Relaxed structures from a DFT study of an adatom of Hf on free-standing monolayer 1T-HfSe2

They can include metastable forms and reference structures, such as a clean host or a free molecule. Learned potentials proposed many of the starting structures, and made any amorphous part.

A slab (Hf37Se72, charge +1, net moment 3 μB), relaxed in rev-vdW-DF2:
109
Lattice="22.4991 0 0 -11.2495 19.4848 0 0 0 19" pbc="T T F"
Se 9.374 1.09 7.442
Se 7.502 4.337 7.45
Se 11.245 4.337 7.45
Se 3.795 4.357 7.422
Se 14.952 4.357 7.422
Se 5.631 7.578 7.45
Se 13.116 7.578 7.449
Se -3.752 10.819 7.436
Se 0 10.819 7.437
Se 3.755 10.822 7.441
Se 7.503 10.819 7.45
Se 11.244 10.819 7.449
Se 14.993 10.822 7.441
Se 9.374 14.019 7.421
Se -5.631 14.075 7.437
Se -1.876 14.073 7.431
Se 1.88 14.076 7.437
Se -3.756 17.325 7.437
Se 0.004 17.324 7.437
Se 1.869 1.097 7.476
Se 5.618 1.092 7.457
Se 13.129 1.091 7.458
Se 16.878 1.097 7.476
Se 20.624 1.082 7.527
Se 0.008 4.319 7.477
Se 18.739 4.319 7.476
Se -1.875 7.559 7.46
Se 1.878 7.569 7.457
Se 9.373 7.578 7.459
Se 16.869 7.569 7.457
Se 5.634 14.074 7.458
Se 13.113 14.074 7.457
Se -7.517 17.33 7.46
Se 3.766 17.33 7.461
Se 7.513 17.319 7.477
Se 11.234 17.318 7.476
Hf 3.786 -0.001 9.048
Hf 14.962 -0.002 9.048
Hf -1.877 3.321 8.982
Hf 2.012 3.329 8.967
Hf 5.675 3.25 9.049
Hf 9.373 3.254 9.028
Hf 13.072 3.25 9.048
Hf 16.734 3.328 8.968
Hf -3.767 6.527 9.047
Hf 0.016 6.528 9.047
Hf 3.777 6.539 9.048
Hf 7.509 6.501 9.041
Hf 11.239 6.501 9.04
Hf 14.971 6.539 9.047
Hf -1.876 9.749 9.011
Hf 5.629 9.74 9.028
Hf 9.373 9.732 9.041
Hf 13.118 9.74 9.027
Hf -5.628 9.755 9.012
Hf 1.877 9.755 9.013
Hf 7.474 12.944 9.048
Hf 11.272 12.944 9.048
Hf -7.491 12.982 9.012
Hf -3.748 12.992 9.007
Hf -0.004 12.992 9.007
Hf 3.74 12.982 9.013
Hf 9.373 16.076 8.966
Hf -9.356 16.206 9.047
Hf -5.62 16.235 9.012
Hf -1.876 16.235 9.007
Hf 1.868 16.235 9.012
Hf 5.604 16.207 9.048
Hf -11.186 19.448 8.983
Hf -3.739 19.482 9.013
Hf -0.012 19.482 9.014
Hf 7.436 19.45 8.983
Se 3.761 2.182 10.609
Se 7.509 2.152 10.615
Se 11.238 2.152 10.614
Se 14.986 2.182 10.609
Se -1.876 5.404 10.619
Se 1.894 5.415 10.609
Se 5.631 5.417 10.612
Se 9.374 5.408 10.615
Se 13.116 5.417 10.611
Se 16.853 5.416 10.609
Se -3.749 8.671 10.607
Se -0.003 8.671 10.607
Se 3.742 8.677 10.614
Se 7.494 8.663 10.615
Se 11.254 8.663 10.614
Se 15.005 8.677 10.614
Se -5.62 11.911 10.591
Se -1.876 11.91 10.585
Se 1.867 11.912 10.592
Se 5.607 11.906 10.614
Se 9.374 11.899 10.611
Se 13.141 11.905 10.614
Se 7.508 15.136 10.609
Se 11.241 15.136 10.609
Se -7.491 15.152 10.607
Se -3.749 15.154 10.585
Se -0.003 15.154 10.585
Se 3.739 15.152 10.608
Se -9.382 18.406 10.62
Se -5.618 18.396 10.607
Se -1.876 18.396 10.592
Se 1.866 18.396 10.608
Se 5.632 18.407 10.619
Se 0.131 2.241 10.7
Se 18.616 2.242 10.7
Se 9.375 18.249 10.7
Hf 20.623 1.082 11.579

A slab (Hf37Se72, net moment 2 μB), relaxed in rev-vdW-DF2:
109
Lattice="22.4991 0 0 -11.2495 19.4848 0 0 0 19" pbc="T T F"
Se 11.251 17.32 7.435
Se 5.653 1.098 7.475
Se 9.375 1.081 7.489
Se 13.125 1.081 7.489
Se 16.848 1.097 7.474
Se 0.001 4.3 7.525
Se 3.737 4.314 7.512
Se 7.5 4.33 7.488
Se 11.25 4.329 7.489
Se 15 4.329 7.488
Se 18.763 4.314 7.511
Se -1.867 7.57 7.503
Se 1.869 7.569 7.503
Se 5.62 7.58 7.494
Se 9.375 7.577 7.487
Se 13.125 7.578 7.487
Se 16.88 7.58 7.494
Se -3.752 10.835 7.503
Se 0 10.825 7.5
Se 3.753 10.834 7.502
Se 7.506 10.843 7.51
Se 11.25 10.795 7.472
Se 14.994 10.844 7.511
Se -5.649 14.087 7.525
Se -1.884 14.07 7.504
Se 1.885 14.07 7.503
Se 5.65 14.087 7.523
Se 9.398 14.1 7.549
Se -3.768 17.316 7.513
Se 0 17.313 7.496
Se 3.769 17.316 7.512
Se 1.864 1.048 7.552
Se 20.638 1.047 7.552
Se 13.102 14.101 7.551
Se -7.534 17.326 7.552
Se 7.535 17.326 7.55
Hf 3.844 0.054 9.028
Hf 18.657 0.054 9.027
Hf 11.25 12.883 9.025
Hf 11.25 -0.002 9.06
Hf 1.87 3.226 9.11
Hf 9.379 3.25 9.068
Hf 13.122 3.249 9.067
Hf 20.631 3.226 9.109
Hf 5.635 3.274 9.082
Hf 16.866 3.274 9.081
Hf -3.744 6.491 9.068
Hf 0.001 6.481 9.087
Hf 3.745 6.491 9.069
Hf 7.499 6.495 9.058
Hf 11.25 6.491 9.066
Hf 15.001 6.496 9.058
Hf -5.625 9.748 9.068
Hf -1.876 9.741 9.074
Hf 1.876 9.741 9.074
Hf 5.625 9.746 9.068
Hf 9.357 9.721 9.08
Hf 13.144 9.721 9.08
Hf -3.761 12.996 9.087
Hf 0 12.99 9.075
Hf 3.761 12.995 9.086
Hf 7.514 13.003 9.107
Hf 14.985 13.005 9.109
Hf -5.644 16.243 9.111
Hf -1.879 16.234 9.07
Hf 1.879 16.234 9.07
Hf 5.644 16.242 9.109
Hf 9.435 16.272 9.095
Hf 13.062 16.275 9.098
Hf 11.251 19.41 9.098
Hf -3.721 19.48 9.083
Hf 3.722 19.479 9.082
Se 7.509 2.17 10.646
Se 11.25 2.163 10.64
Se 14.991 2.17 10.644
Se 9.373 5.414 10.639
Se 13.127 5.414 10.639
Se -3.751 8.659 10.644
Se 0 8.659 10.649
Se 3.752 8.659 10.645
Se 11.25 8.65 10.643
Se -1.875 11.907 10.649
Se 1.876 11.907 10.649
Se 0.001 15.155 10.646
Se 0.001 2.126 10.688
Se 3.778 2.175 10.667
Se 18.722 2.174 10.665
Se -1.877 5.41 10.662
Se 1.878 5.41 10.663
Se 5.627 5.423 10.652
Se 16.873 5.423 10.651
Se 7.492 8.654 10.651
Se 15.008 8.653 10.651
Se -5.628 11.906 10.662
Se 5.629 11.906 10.661
Se 9.38 11.879 10.663
Se 13.119 11.879 10.664
Se -7.532 15.173 10.687
Se -3.75 15.157 10.663
Se 3.751 15.157 10.662
Se 7.533 15.173 10.685
Se -5.601 18.421 10.667
Se -1.864 18.398 10.654
Se 1.866 18.398 10.653
Se 5.603 18.42 10.665
Se 11.249 14.95 10.805
Se -9.192 18.506 10.808
Se 9.195 18.504 10.807
Hf 11.251 17.32 11.565

A slab (Hf37Se72, charge -1, net moment 1 μB), relaxed in rev-vdW-DF2:
109
Lattice="22.4991 0 0 -11.2495 19.4848 0 0 0 19" pbc="T T F"
Se 5.649 1.092 7.447
Se 11.266 17.321 7.443
Se 1.848 1.054 7.521
Se 9.381 1.078 7.464
Se 13.134 1.082 7.481
Se 16.867 1.094 7.477
Se 0.001 4.306 7.526
Se 3.728 4.317 7.492
Se 7.503 4.332 7.458
Se 11.259 4.331 7.473
Se 15.009 4.33 7.49
Se 18.764 4.319 7.521
Se -1.869 7.573 7.515
Se 1.864 7.572 7.502
Se 5.616 7.583 7.475
Se 9.381 7.58 7.468
Se 13.135 7.58 7.483
Se 16.885 7.584 7.505
Se -3.752 10.836 7.519
Se -0.005 10.825 7.509
Se 3.748 10.833 7.499
Se 7.504 10.846 7.497
Se 11.26 10.805 7.465
Se 15 10.847 7.519
Se -5.646 14.085 7.53
Se -1.888 14.067 7.511
Se 1.879 14.069 7.504
Se 5.646 14.084 7.522
Se 9.395 14.099 7.533
Se 13.119 14.106 7.546
Se -7.538 17.305 7.529
Se -3.772 17.305 7.501
Se 0 17.308 7.487
Se 3.768 17.315 7.508
Se 7.528 17.327 7.546
Se 20.64 1.06 7.551
Hf 3.801 0.026 9
Hf 11.246 0 9.045
Hf 18.691 0.042 9.046
Hf 9.372 3.246 9.036
Hf 5.623 3.253 9.043
Hf 7.499 6.492 9.033
Hf 11.247 6.495 9.048
Hf 11.26 12.921 9.025
Hf -3.746 19.478 9.049
Hf 1.876 3.201 9.102
Hf 13.124 3.245 9.055
Hf 20.639 3.213 9.11
Hf 16.874 3.26 9.085
Hf -3.744 6.487 9.082
Hf 0.004 6.471 9.094
Hf 3.749 6.481 9.059
Hf 15 6.496 9.063
Hf -1.878 9.743 9.088
Hf 1.879 9.738 9.076
Hf 5.633 9.744 9.059
Hf 9.368 9.736 9.06
Hf 13.136 9.737 9.074
Hf -5.63 9.754 9.082
Hf -3.776 13.009 9.104
Hf -0.005 12.995 9.082
Hf 3.762 12.996 9.082
Hf 7.524 13.004 9.106
Hf 14.966 13.023 9.112
Hf -1.89 16.241 9.069
Hf 1.88 16.242 9.069
Hf 5.65 16.243 9.108
Hf -5.672 16.262 9.106
Hf 9.432 16.272 9.084
Hf 11.247 19.396 9.124
Hf 3.74 19.481 9.077
Hf 13.035 16.287 9.153
Se 3.793 2.181 10.648
Se 7.507 2.171 10.614
Se 11.244 2.165 10.623
Se 14.988 2.169 10.644
Se 5.634 5.418 10.624
Se 9.371 5.41 10.617
Se 13.121 5.412 10.631
Se 7.495 8.648 10.63
Se 11.245 8.649 10.632
Se 3.756 8.655 10.636
Se 1.878 11.907 10.648
Se -0.002 15.16 10.645
Se -1.869 18.408 10.634
Se 1.863 18.402 10.644
Se 0.004 2.132 10.695
Se 18.729 2.171 10.677
Se -1.874 5.409 10.669
Se 1.887 5.405 10.657
Se 16.871 5.419 10.658
Se -3.752 8.66 10.657
Se 0.005 8.658 10.654
Se 15 8.654 10.654
Se -5.633 11.91 10.672
Se -1.874 11.91 10.659
Se 5.628 11.901 10.655
Se 9.376 11.868 10.654
Se 13.113 11.881 10.673
Se -7.531 15.177 10.706
Se -3.754 15.169 10.665
Se 3.748 15.155 10.66
Se 7.525 15.168 10.682
Se -5.596 18.434 10.657
Se 5.599 18.416 10.667
Se 11.217 14.946 10.797
Se -9.169 18.539 10.786
Se 9.212 18.476 10.806
Hf 11.294 17.321 11.557

A slab (Hf37Se72, charge -2), relaxed in rev-vdW-DF2:
109
Lattice="22.4991 0 0 -11.2495 19.4848 0 0 0 19" pbc="T T F"
Se 5.623 1.081 7.445
Se 9.367 1.07 7.449
Se 13.131 1.069 7.448
Se 16.876 1.081 7.443
Se 7.485 4.329 7.448
Se 11.249 4.329 7.436
Se 15.014 4.329 7.447
Se 9.367 7.59 7.446
Se 13.132 7.59 7.445
Se 11.249 10.827 7.44
Se 1.835 1.06 7.526
Se 20.664 1.06 7.524
Se 0 4.307 7.537
Se 3.717 4.318 7.503
Se 18.782 4.318 7.501
Se -1.862 7.574 7.524
Se 1.862 7.574 7.524
Se 5.603 7.59 7.484
Se 16.896 7.59 7.483
Se -3.745 10.837 7.523
Se 0 10.825 7.531
Se 3.745 10.837 7.523
Se 7.493 10.859 7.499
Se 15.006 10.859 7.499
Se -5.644 14.084 7.535
Se -1.884 14.063 7.525
Se 1.883 14.063 7.524
Se 5.644 14.084 7.534
Se 9.373 14.118 7.521
Se 13.125 14.118 7.522
Se -7.539 17.297 7.526
Se -3.776 17.298 7.503
Se 0 17.295 7.486
Se 3.775 17.298 7.502
Se 7.538 17.296 7.523
Se 11.25 17.321 7.464
Hf 3.758 0.004 9.012
Hf 11.25 0 9.022
Hf 18.742 0.004 9.008
Hf 5.608 3.237 9.04
Hf 9.368 3.244 9.005
Hf 13.132 3.244 9.004
Hf 16.892 3.236 9.038
Hf 7.5 6.496 9.02
Hf 11.25 6.504 9.002
Hf 14.999 6.495 9.019
Hf 9.376 9.765 9.036
Hf 13.122 9.764 9.036
Hf 11.249 12.983 9.007
Hf -3.768 19.476 9.041
Hf 3.769 19.476 9.039
Hf 1.866 3.184 9.112
Hf 20.634 3.184 9.111
Hf 0 6.461 9.111
Hf 3.748 6.477 9.076
Hf 18.75 6.477 9.075
Hf -1.882 9.738 9.102
Hf 1.881 9.739 9.102
Hf 5.639 9.752 9.074
Hf 16.859 9.753 9.074
Hf -3.779 13.007 9.111
Hf 0 12.997 9.103
Hf 3.779 13.007 9.11
Hf 7.549 13.03 9.108
Hf 14.949 13.03 9.109
Hf -1.891 16.245 9.077
Hf 1.891 16.245 9.077
Hf -5.684 16.261 9.111
Hf 5.684 16.261 9.109
Hf 9.467 16.292 9.163
Hf 13.03 16.29 9.164
Hf 11.249 19.376 9.165
Se 7.509 2.171 10.601
Se 11.25 2.172 10.587
Se 14.99 2.17 10.6
Se 5.643 5.41 10.621
Se 9.381 5.41 10.586
Se 13.118 5.41 10.585
Se 16.856 5.41 10.62
Se 7.511 8.647 10.619
Se 11.249 8.65 10.597
Se 14.988 8.647 10.619
Se -1.869 18.419 10.623
Se 1.869 18.419 10.622
Se 0 2.135 10.714
Se 3.788 2.17 10.657
Se 18.711 2.169 10.655
Se -1.886 5.399 10.669
Se 1.885 5.4 10.67
Se -3.763 8.652 10.653
Se 0 8.655 10.67
Se 3.763 8.653 10.654
Se -5.642 11.905 10.668
Se -1.88 11.91 10.67
Se 1.88 11.91 10.67
Se 5.642 11.905 10.667
Se 9.389 11.872 10.653
Se 13.109 11.872 10.653
Se -7.526 15.169 10.712
Se -3.756 15.17 10.67
Se 0 15.169 10.655
Se 3.757 15.17 10.669
Se 7.526 15.169 10.711
Se -5.601 18.432 10.657
Se 5.601 18.432 10.655
Se 11.248 14.935 10.801
Se -9.185 18.511 10.804
Se 9.184 18.511 10.803
Hf 11.249 17.318 11.564
